Relaxed structures: F-43m AlSb(111)B on R-3m GeSb2Te4(0001)

4 cells of AlSb(111)B on 4 of GeSb2Te4(0001), with [10-1] along [1-210]; the film is strained by −2.3% and −2.3% in the plane and +1.3% along its normal. The learned potential PET-MAD placed the film on the substrate, for up to three pairs of terminations. DFT then relaxed up to 6 Å on each side of the interface, with the rest of the substrate held and the rest of the film rigid, and the same atoms of each slab alone.

The interface (28 Al, 8 Ge, 44 Sb and 32 Te atoms), relaxed in r2SCAN+rVV10:
112
Lattice="8.5197 0 0 -4.2598 7.3783 0 0 0 64" pbc="T T F"
Te 0.002 2.46 7.278
Te 4.262 2.46 7.278
Te -2.128 6.149 7.278
Te 2.132 6.149 7.278
Sb 2.136 1.232 8.977
Sb 6.395 1.232 8.977
Sb 0.006 4.921 8.977
Sb 4.265 4.921 8.977
Te 0.001 0.002 10.988
Te 4.261 0.002 10.988
Te -2.129 3.692 10.988
Te 2.131 3.692 10.988
Ge 0 2.459 12.644
Ge 4.26 2.459 12.644
Ge -2.13 6.149 12.644
Ge 2.13 6.149 12.644
Te 2.13 1.23 14.333
Te 6.39 1.23 14.333
Te 0 4.919 14.333
Te 4.26 4.919 14.333
Sb 0 0 16.342
Sb 4.26 0 16.342
Sb -2.13 3.689 16.342
Sb 2.13 3.689 16.342
Te 0 2.459 18.042
Te 4.26 2.459 18.042
Te -2.13 6.149 18.042
Te 2.13 6.149 18.042
Te 2.13 1.23 20.997
Te 6.39 1.23 20.997
Te 0 4.919 20.997
Te 4.26 4.919 20.997
Sb 0 0 22.697
Sb 4.26 0 22.697
Sb -2.13 3.689 22.697
Sb 2.13 3.689 22.697
Te 0 2.459 24.705
Te 4.26 2.459 24.705
Te -2.13 6.149 24.705
Te 2.13 6.149 24.705
Ge 2.13 1.23 26.394
Ge 6.39 1.23 26.394
Ge 0 4.919 26.394
Ge 4.26 4.919 26.394
Te 8.516 -0.001 28.038
Te -2.132 3.706 28.09
Te 2.116 3.694 28.08
Te -0.018 7.367 28.089
Sb 4.25 2.465 29.624
Sb -0.016 2.494 30.239
Sb 2.091 6.145 30.236
Sb -2.133 6.15 30.21
Te 2.145 1.236 31.932
Te 6.37 1.24 31.945
Te 4.261 4.896 31.922
Te -0.003 4.919 31.975
Al 4.262 7.371 32.939
Sb 2.142 3.656 34.757
Sb 6.368 3.655 34.772
Sb -0.005 7.377 34.772
Sb 4.256 7.355 35.487
Al 4.244 2.444 35.852
Al -0.008 2.609 35.918
Al -1.993 6.044 35.92
Al 1.973 6.043 35.915
Sb 0.001 2.447 38.594
Sb 4.261 2.429 38.551
Sb -2.112 6.109 38.597
Sb 2.115 6.109 38.593
Al 2.129 1.201 39.531
Al 6.389 1.201 39.531
Al -0.001 4.89 39.531
Al 4.259 4.89 39.531
Sb 2.128 1.201 42.197
Sb 6.388 1.201 42.197
Sb -0.001 4.89 42.197
Sb 4.258 4.89 42.197
Al 2.129 3.66 43.138
Al 6.389 3.66 43.138
Al -0.001 7.35 43.138
Al 4.259 7.35 43.138
Sb 2.128 3.66 45.804
Sb 6.388 3.66 45.804
Sb -0.001 7.349 45.804
Sb 4.258 7.349 45.804
Al -0.001 2.431 46.746
Al 4.259 2.431 46.746
Al -2.131 6.12 46.746
Al 2.129 6.12 46.746
Sb -0.001 2.431 49.411
Sb 4.258 2.431 49.411
Sb -2.131 6.12 49.411
Sb 2.128 6.12 49.411
Al 2.129 1.201 50.353
Al 6.389 1.201 50.353
Al -0.001 4.89 50.353
Al 4.259 4.89 50.353
Sb 2.123 1.207 53.035
Sb 6.38 1.182 52.996
Sb 0.016 4.908 52.998
Sb 4.231 4.909 52.996
Al 6.383 3.667 53.848
Al 2.124 3.666 54.013
Al -0.005 7.353 54.016
Al 4.248 7.354 54.011
Al 0.164 2.33 56.641
Al 4.1 2.319 56.644
Sb 6.389 3.65 56.55
Al -2.13 6.297 56.645
Sb 2.138 3.995 56.696
Sb 0.302 7.163 56.698
Sb 3.962 7.173 56.693

The strained slab of F-43m AlSb(111)B alone (28 Al and 28 Sb atoms), relaxed in r2SCAN+rVV10:
56
Lattice="8.5197 0 0 -4.2598 7.3783 0 0 0 35.84" pbc="T T F"
Al 6.38 1.21 6.471
Sb 2.127 3.656 7.287
Sb 4.341 0.019 7.656
Sb 8.423 0.021 7.658
Sb 6.389 3.569 7.661
Al -2.136 6.126 8.302
Al 0.153 2.519 8.622
Al 4.101 2.522 8.625
Al 2.124 5.935 8.62
Sb -2.129 6.109 11.062
Sb 0.007 2.421 11.256
Sb 4.258 2.422 11.259
Sb 2.133 6.102 11.255
Al 2.134 1.188 12.145
Al 6.393 1.188 12.145
Al 0.004 4.877 12.145
Al 4.263 4.877 12.145
Sb 2.133 1.188 14.81
Sb 6.393 1.188 14.81
Sb 0.003 4.877 14.81
Sb 4.263 4.877 14.81
Al 2.134 3.647 15.752
Al 6.393 3.647 15.752
Al 0.004 7.336 15.752
Al 4.263 7.336 15.752
Sb 2.133 3.647 18.417
Sb 6.393 3.647 18.417
Sb 0.003 7.336 18.417
Sb 4.263 7.336 18.417
Al 0.004 2.417 19.359
Al 4.263 2.417 19.359
Al -2.126 6.107 19.359
Al 2.134 6.107 19.359
Sb 0.003 2.417 22.024
Sb 4.263 2.417 22.024
Sb -2.127 6.106 22.024
Sb 2.133 6.106 22.024
Al 2.134 1.188 22.966
Al 6.393 1.188 22.966
Al 0.004 4.877 22.966
Al 4.263 4.877 22.966
Sb 2.127 1.193 25.648
Sb 6.385 1.169 25.609
Sb 0.021 4.894 25.611
Sb 4.236 4.895 25.609
Al 6.387 3.654 26.461
Al 2.129 3.653 26.627
Al -0.001 7.34 26.63
Al 4.253 7.341 26.624
Sb 6.394 3.637 29.163
Al 0.169 2.316 29.254
Al 4.104 2.306 29.257
Sb 2.142 3.981 29.309
Al -2.126 6.284 29.258
Sb 0.306 7.15 29.311
Sb 3.967 7.16 29.306

The interface (28 Al, 8 Ge, 44 Sb and 32 Te atoms), relaxed in r2SCAN+rVV10:
112
Lattice="8.5197 0 0 -4.2598 7.3783 0 0 0 67.2" pbc="T T F"
Te 0.002 2.46 7.605
Te 4.262 2.46 7.605
Te -2.128 6.149 7.605
Te 2.132 6.149 7.605
Sb 2.136 1.232 9.304
Sb 6.395 1.232 9.304
Sb 0.006 4.921 9.304
Sb 4.265 4.921 9.304
Te 0.001 0.002 11.314
Te 4.261 0.002 11.314
Te -2.129 3.692 11.314
Te 2.131 3.692 11.314
Ge 0 2.459 12.971
Ge 4.26 2.459 12.971
Ge -2.13 6.149 12.971
Ge 2.13 6.149 12.971
Te 2.13 1.23 14.66
Te 6.39 1.23 14.66
Te 0 4.919 14.66
Te 4.26 4.919 14.66
Sb 0 0 16.669
Sb 4.26 0 16.669
Sb -2.13 3.689 16.669
Sb 2.13 3.689 16.669
Te 0 2.459 18.368
Te 4.26 2.459 18.368
Te -2.13 6.149 18.368
Te 2.13 6.149 18.368
Te 2.13 1.23 21.324
Te 6.39 1.23 21.324
Te 0 4.919 21.324
Te 4.26 4.919 21.324
Sb 0 0 23.024
Sb 4.26 0 23.024
Sb -2.13 3.689 23.024
Sb 2.13 3.689 23.024
Te 0 2.459 25.032
Te 4.26 2.459 25.032
Te -2.13 6.149 25.032
Te 2.13 6.149 25.032
Ge 2.13 1.23 26.721
Ge 6.39 1.23 26.721
Ge 0 4.919 26.721
Ge 4.26 4.919 26.721
Te -2.128 3.687 28.363
Te 2.138 3.698 28.386
Te 0.018 7.367 28.397
Te 4.256 7.365 28.386
Sb -0.017 2.468 30.4
Sb 4.232 2.476 30.41
Sb -2.159 6.163 30.41
Sb 2.098 6.166 30.39
Te 2.137 1.224 32.107
Te 6.399 1.252 32.098
Te -0.015 4.899 32.098
Te 4.282 4.905 32.132
Sb 2.166 3.759 34.879
Sb 0.11 7.303 34.878
Sb 4.208 7.295 34.879
Al 2.152 6.124 36.094
Al 0.653 2.071 36.177
Al 3.684 2.083 36.179
Al -2.102 6.816 36.179
Sb -0.027 2.461 38.711
Sb 4.289 2.451 38.729
Sb -2.12 6.107 38.729
Sb 2.143 6.127 38.735
Al 2.126 1.218 39.653
Al 6.397 1.193 39.661
Al 0.023 4.91 39.66
Al 4.259 4.905 39.663
Sb 2.136 1.21 42.317
Sb 6.396 1.21 42.317
Sb 0.006 4.899 42.317
Sb 4.266 4.899 42.317
Al 2.137 3.67 43.259
Al 6.397 3.67 43.259
Al 0.007 7.359 43.259
Al 4.267 7.359 43.259
Sb 2.136 3.67 45.924
Sb 6.396 3.67 45.924
Sb 0.006 7.359 45.924
Sb 4.266 7.359 45.924
Al 0.007 2.44 46.866
Al 4.267 2.44 46.866
Al -2.123 6.129 46.866
Al 2.137 6.129 46.866
Sb 0.006 2.44 49.531
Sb 4.266 2.44 49.531
Sb -2.123 6.129 49.531
Sb 2.136 6.129 49.531
Al 2.137 1.21 50.473
Al 6.396 1.21 50.473
Al 0.007 4.9 50.473
Al 4.267 4.9 50.473
Sb 2.136 1.21 53.139
Sb 6.396 1.21 53.139
Sb 0.006 4.899 53.139
Sb 4.266 4.899 53.139
Al 2.144 3.663 53.972
Al 6.387 3.668 53.98
Al 0.01 7.365 53.98
Al 4.266 7.358 54.329
Sb -2.078 3.701 56.596
Sb 2.076 3.712 56.59
Sb -0.001 7.304 56.596
Al 4.255 2.449 56.95
Sb 4.259 7.362 57.343
Al 0.005 2.715 57.902
Al -1.89 5.994 57.913
Al 1.891 5.996 57.899
Sb 0.008 4.905 59.654

The strained slab of F-43m AlSb(111)B alone (28 Al and 28 Sb atoms), relaxed in r2SCAN+rVV10:
56
Lattice="8.5197 0 0 -4.2598 7.3783 0 0 0 38.4" pbc="T T F"
Sb 2.093 3.783 6.833
Sb 0.063 7.319 6.828
Sb 4.142 7.332 6.831
Al 0.503 2.147 8.082
Al 3.707 2.151 8.073
Al 2.107 6.141 8.091
Al -2.16 6.748 8.073
Sb -0.053 2.467 10.666
Sb 4.272 2.465 10.66
Sb -2.15 6.099 10.659
Sb 2.11 6.136 10.724
Al 2.112 1.217 11.593
Al 6.37 1.202 11.626
Al -0.008 4.915 11.626
Al 4.229 4.912 11.625
Sb 2.12 1.205 14.283
Sb 6.38 1.205 14.283
Sb -0.01 4.894 14.283
Sb 4.25 4.894 14.283
Al 2.12 3.665 15.224
Al 6.38 3.665 15.224
Al -0.01 7.354 15.224
Al 4.25 7.354 15.224
Sb 2.12 3.665 17.89
Sb 6.38 3.665 17.89
Sb -0.01 7.354 17.89
Sb 4.25 7.354 17.89
Al -0.01 2.435 18.832
Al 4.25 2.435 18.832
Al -2.14 6.124 18.832
Al 2.12 6.124 18.832
Sb -0.01 2.435 21.497
Sb 4.25 2.435 21.497
Sb -2.14 6.124 21.497
Sb 2.12 6.124 21.497
Al 2.12 1.205 22.439
Al 6.38 1.205 22.439
Al -0.01 4.895 22.439
Al 4.25 4.895 22.439
Sb 2.12 1.205 25.104
Sb 6.38 1.205 25.104
Sb -0.01 4.894 25.104
Sb 4.25 4.894 25.104
Al 2.128 3.657 25.938
Al 6.37 3.663 25.945
Al -0.007 7.36 25.945
Al 4.249 7.353 26.294
Sb -2.094 3.696 28.561
Sb 2.059 3.707 28.556
Sb -0.018 7.299 28.562
Al 4.239 2.443 28.915
Sb 4.242 7.357 29.308
Al -0.012 2.709 29.867
Al -1.907 5.989 29.878
Al 1.875 5.991 29.864
Sb -0.009 4.9 31.62
